Relaxed crystal structures

MgSbF5 (P21/c), relaxed in r2SCAN:
{"group": "P2_1/c", "cell": {"a": 5.575, "b": 9.967, "c": 8.055, "beta": 121}, "sites": [["Mg", "4e", 0.0299, 0.0255, 0.3115], ["Sb", "4e", 0.4465, 0.723, 0.6707], ["F", "4e", 0.1354, 0.6031, 0.0347], ["F", "4e", 0.1929, 0.6748, 0.391], ["F", "4e", 0.2099, 0.5657, 0.6888], ["F", "4e", 0.3116, 0.0803, 0.8456], ["F", "4e", 0.3418, 0.1532, 0.4399]]}

Ba(BF4)F (Pmn21), relaxed in r2SCAN:
{"group": "Pmn2_1", "cell": {"a": 4.984, "b": 8.501, "c": 4.483}, "sites": [["Ba", "2a", 0, 0.1609, 0], ["B", "2a", 0, 0.6393, 0.095], ["F", "2a", 0, 0.4857, -0.0013], ["F", "2a", 0, 0.6511, 0.4054], ["F", "2a", 0, 0.9826, 0.4974], ["F", "4b", 0.2286, 0.7204, 0.9887]]}

MgGaF5 (C2221), relaxed in r2SCAN:
{"group": "C222_1", "cell": {"a": 4.744, "b": 14.141, "c": 4.575}, "sites": [["Mg", "4b", 0, 0.1887, 0.25], ["Ga", "4b", 0, 0.4083, 0.25], ["F", "4a", 0.6626, 0, 0], ["F", "8c", 0.1716, 0.3026, 0.0338], ["F", "8c", 0.1953, 0.1018, 0.9973]]}

MgGaF5 (C2/c), relaxed in r2SCAN:
{"group": "C2/c", "cell": {"a": 7.234, "b": 7.365, "c": 7.147, "beta": 119.82}, "sites": [["Ga", "4a", 0, 0, 0], ["Mg", "4b", 0, 0.5, 0], ["F", "4e", 0, 0.0652, 0.25], ["F", "8f", 0.3035, 0.9779, 0.1559], ["F", "8f", 0.0196, 0.2472, 0.9604]]}

MgGaF5 (C2/c), relaxed in r2SCAN:
{"group": "C2/c", "cell": {"a": 8.348, "b": 6.035, "c": 7.291, "beta": 116.27}, "sites": [["Ga", "4a", 0, 0, 0], ["Mg", "4e", 0, 0.4703, 0.25], ["F", "4e", 0, 0.1116, 0.25], ["F", "8f", 0.0228, 0.3015, 0.9568], ["F", "8f", 0.2446, 0.0385, 0.6338]]}

MgSbF5 (C2/c), relaxed in r2SCAN:
{"group": "C2/c", "cell": {"a": 8.247, "b": 6.755, "c": 7.606, "beta": 109.96}, "sites": [["Mg", "4a", 0, 0, 0], ["Sb", "4e", 0, 0.4954, 0.25], ["F", "4e", 0, 0.0605, 0.25], ["F", "8f", -0.0473, 0.2976, 0.915], ["F", "8f", 0.2489, -0.061, 0.5858]]}
